Relaxed structures: P21/c LaTaO4(001) on Fm-3m KCl(110)

2 cells of LaTaO4(001) on 3 of KCl(110), with [100] along [1-1-2]; the film is strained by +0.3% and −2.8% in the plane and +1.8% along its normal. The learned potential PET-MAD placed the film on the substrate, for up to three pairs of terminations. DFT then relaxed up to 6 Å on each side of the interface, with the rest of the substrate held and the rest of the film rigid, and the same atoms of each slab alone.

The interface (27 Cl, 27 K, 20 La, 80 O and 20 Ta atoms), relaxed in r2SCAN+rVV10:
174
Lattice="4.4126 6.2403 0 -8.8252 6.2403 0 0 0 51.2" pbc="T T F"
Cl -4.405 3.118 6.507
Cl 0.008 3.118 6.507
Cl -4.405 9.358 6.507
K -4.417 6.239 6.56
K -0.004 6.239 6.56
K 4.409 6.239 6.56
K -2.202 3.123 8.636
Cl -6.62 6.243 8.645
Cl -2.208 6.243 8.645
Cl 2.205 6.243 8.645
K -6.614 9.363 8.636
K -2.202 9.363 8.636
K 0 0 10.878
Cl -4.413 3.12 10.878
Cl 0 3.12 10.878
K -4.413 6.24 10.878
K 0 6.24 10.878
Cl -4.413 9.361 10.878
K -2.206 3.12 13.085
K 2.206 3.12 13.085
Cl -6.619 6.24 13.085
Cl -2.206 6.24 13.085
Cl 2.206 6.24 13.085
K -2.206 9.361 13.085
K 0 0 15.291
Cl -4.413 3.12 15.291
Cl 0 3.12 15.291
K -4.413 6.24 15.291
K 0 6.24 15.291
Cl -4.413 9.361 15.291
K -2.206 3.12 17.497
K 2.206 3.12 17.497
Cl -6.619 6.24 17.497
Cl -2.206 6.24 17.497
Cl 2.206 6.24 17.497
K -2.206 9.361 17.497
Cl -4.479 9.377 19.622
Cl 0.086 3.115 19.69
K -4.513 6.244 19.733
K 0.054 6.213 19.693
K 0.009 0.022 19.765
Cl -4.37 3.103 19.829
Cl -2.284 6.214 21.745
K -2.371 9.356 21.683
K -1.952 3.188 21.924
Cl 2.264 6.384 21.945
K -6.539 9.375 22.004
Cl -6.682 6.118 22.08
K -0.212 6.945 23.715
Cl -4.228 8.528 23.81
Cl 0.186 4.008 23.959
K -4.473 5.427 24.323
Cl -2.951 2.754 24.898
K -0.378 0.705 24.988
O -2.853 5.585 26.315
O -7.259 8.341 26.352
La -0.515 5.076 26.616
La -4.852 8.466 26.607
O 2.084 6.333 26.737
O -2.405 9.39 26.895
O -4.542 10.772 26.938
O -5.529 5.767 27.05
O -0.244 7.362 27.055
O -1.035 2.595 27.347
Ta 1.57 7.994 27.408
Ta -2.725 11.104 27.566
O -3.844 3.448 28.029
Ta -3.602 5.369 28.028
Ta 0.861 2.214 28.081
O -8.112 6.529 28.281
O 0.7 4.236 28.358
O -3.797 7.331 28.376
O -1.79 5.532 28.64
O -6.122 8.834 28.63
La 2.841 5.158 28.829
La -1.586 8.168 28.835
O 1.805 7.442 29.225
O -2.412 10.539 29.322
O 0.354 2.175 30.147
O -4.1 5.284 30.122
La -0.713 4.399 30.441
La -5.152 7.531 30.436
O -4.898 10.393 30.725
O -0.509 7.213 30.756
O 1.401 5.396 30.929
O -3.043 8.512 30.948
Ta 1.325 7.362 31.234
O -2.865 3.04 31.297
O -7.271 6.162 31.324
Ta -3.081 10.481 31.265
O 3.167 6.977 31.936
O -1.245 10.097 31.936
Ta 0.528 1.542 32.032
Ta -3.885 4.662 32.032
O -1.988 5.263 32.277
O -6.4 8.383 32.277
O 0.106 3.343 32.476
O -4.306 6.463 32.476
La 2.576 4.442 32.797
La -1.837 7.562 32.797
O 0.685 7.339 33.149
O -3.728 10.459 33.149
O 0.585 1.045 33.982
O -3.827 4.165 33.982
La -1.309 3.927 34.314
La -5.722 7.047 34.314
O 1.172 5.032 34.646
O -3.241 8.152 34.646
O -1.152 6.23 34.838
O -5.564 9.35 34.838
Ta 0.745 6.844 35.031
Ta -3.668 9.964 35.031
O -1.895 1.393 35.201
O -6.308 4.513 35.201
O -0.239 8.422 35.828
O -4.651 11.542 35.828
Ta -0.056 0.993 35.922
Ta -4.468 4.113 35.922
O -0.131 2.984 36.168
O -4.543 6.104 36.168
O -2.626 4.342 36.369
O -7.039 7.462 36.369
La 1.982 3.905 36.688
La -2.431 7.025 36.688
O 0.949 6.209 37.038
O -3.463 9.329 37.038
O -0.552 0.889 37.87
O -4.964 4.009 37.87
La -1.598 3.189 38.201
La -6.011 6.309 38.201
O -1.396 5.902 38.536
O -5.809 9.022 38.536
O 0.506 4.115 38.731
O -3.906 7.235 38.731
Ta 0.457 6.112 38.921
Ta -3.955 9.232 38.921
O 0.627 8.039 39.092
O -3.785 11.159 39.092
Ta -0.357 0.295 39.727
Ta -4.77 3.416 39.727
O 2.313 5.688 39.681
O -2.099 8.809 39.681
O -2.899 4.026 40.038
O -7.311 7.146 40.038
O -0.86 2.046 40.258
O -5.273 5.167 40.258
La 1.767 3.234 40.584
La -2.645 6.354 40.584
O -0.213 6.046 40.87
O -4.626 9.166 40.87
O 4.193 5.939 41.697
O -0.22 9.059 41.697
La -2.136 2.742 42.159
La -6.549 5.862 42.159
O 0.274 3.752 42.403
O -4.138 6.872 42.403
O -2.056 5.064 42.645
O -6.469 8.185 42.645
O 1.63 6.396 42.875
O -2.782 9.517 42.875
Ta -0.116 5.586 42.986
Ta -4.529 8.707 42.986
Ta 3.575 6.015 43.451
Ta -0.838 9.135 43.451
O -1.179 7.256 43.776
O -5.591 10.377 43.776
O -0.988 1.671 43.917
O -5.401 4.791 43.917
O -3.553 3.084 44.175
O -7.965 6.204 44.175
La 1.032 2.692 44.378
La -3.38 5.813 44.378
O 0.034 4.85 44.69
O -4.378 7.971 44.69

The strained slab of P21/c LaTaO4(001) alone (20 La, 80 O and 20 Ta atoms), relaxed in r2SCAN+rVV10:
120
Lattice="4.4126 6.2403 0 -8.8252 6.2403 0 0 0 32" pbc="T T F"
O 1.581 2.323 6.804
O -2.832 5.444 6.804
La -0.462 5.274 7.14
La -4.874 8.393 7.14
O 2.009 6.304 7.351
O -2.403 9.425 7.351
O -0.196 7.511 7.573
O -4.609 10.63 7.574
O -1.101 2.672 7.723
O -5.514 5.793 7.724
Ta 1.647 7.985 8.064
Ta -2.766 11.105 8.064
Ta 0.826 2.237 8.498
Ta -3.587 5.358 8.499
O -3.766 3.442 8.644
O -8.179 6.562 8.644
O 0.656 4.227 8.867
O -3.756 7.348 8.867
O -1.745 5.617 9.116
O -6.158 8.737 9.116
La 2.821 5.092 9.359
La -1.591 8.213 9.359
O 1.931 7.428 9.818
O -2.482 10.548 9.818
O 0.339 2.163 10.647
O -4.074 5.283 10.647
La -0.749 4.378 10.941
La -5.162 7.498 10.941
O -0.507 7.239 11.254
O -4.92 10.359 11.254
O 1.361 5.385 11.461
O -3.051 8.505 11.461
O -2.873 3.028 11.832
O -7.286 6.148 11.832
Ta 1.313 7.349 11.788
Ta -3.099 10.469 11.788
O 3.155 6.969 12.45
O -1.258 10.089 12.45
Ta 0.515 1.534 12.546
Ta -3.897 4.654 12.546
O -2 5.254 12.791
O -6.413 8.374 12.791
O 0.094 3.334 12.99
O -4.319 6.455 12.99
La 2.564 4.434 13.311
La -1.849 7.554 13.311
O 0.672 7.331 13.663
O -3.74 10.451 13.663
O 0.573 1.037 14.497
O -3.84 4.157 14.497
La -1.322 3.918 14.828
La -5.734 7.039 14.828
O 1.159 5.024 15.16
O -3.253 8.144 15.16
O -1.164 6.221 15.352
O -5.577 9.342 15.352
Ta 0.732 6.836 15.545
Ta -3.68 9.956 15.545
O -1.908 1.385 15.715
O -6.32 4.505 15.715
O -0.251 8.413 16.343
O -4.664 11.534 16.343
Ta -0.068 0.985 16.436
Ta -4.481 4.105 16.436
O -0.143 2.976 16.683
O -4.555 6.096 16.683
O -2.639 4.334 16.884
O -7.051 7.454 16.884
La 1.969 3.897 17.203
La -2.443 7.017 17.203
O 0.937 6.201 17.553
O -3.475 9.321 17.553
O -0.564 0.88 18.385
O -4.977 4.001 18.385
La -1.61 3.181 18.715
La -6.023 6.301 18.715
O -1.409 5.894 19.05
O -5.821 9.014 19.05
O 0.494 4.107 19.245
O -3.918 7.227 19.245
Ta 0.445 6.104 19.435
Ta -3.968 9.224 19.435
O 0.615 8.031 19.606
O -3.798 11.151 19.606
Ta -0.369 0.287 20.242
Ta -4.782 3.407 20.242
O 2.301 5.68 20.195
O -2.112 8.8 20.195
O -2.911 4.018 20.552
O -7.324 7.138 20.552
O -0.873 2.038 20.772
O -5.285 5.158 20.772
La 1.755 3.225 21.098
La -2.658 6.346 21.098
O -0.226 6.038 21.384
O -4.638 9.158 21.384
O 4.18 5.931 22.211
O -0.232 9.051 22.211
La -2.149 2.733 22.673
La -6.561 5.854 22.673
O 0.262 3.743 22.917
O -4.15 6.863 22.917
O -2.069 5.056 23.16
O -6.481 8.176 23.16
O 1.618 6.388 23.389
O -2.795 9.508 23.389
Ta -0.128 5.578 23.5
Ta -4.541 8.698 23.5
Ta 3.563 6.007 23.965
Ta -0.85 9.127 23.965
O -1.191 7.248 24.291
O -5.604 10.368 24.291
O -1 1.663 24.432
O -5.413 4.783 24.432
O -3.565 3.076 24.69
O -7.978 6.196 24.69
La 1.02 2.684 24.893
La -3.393 5.804 24.893
O 0.022 4.842 25.204
O -4.391 7.962 25.204
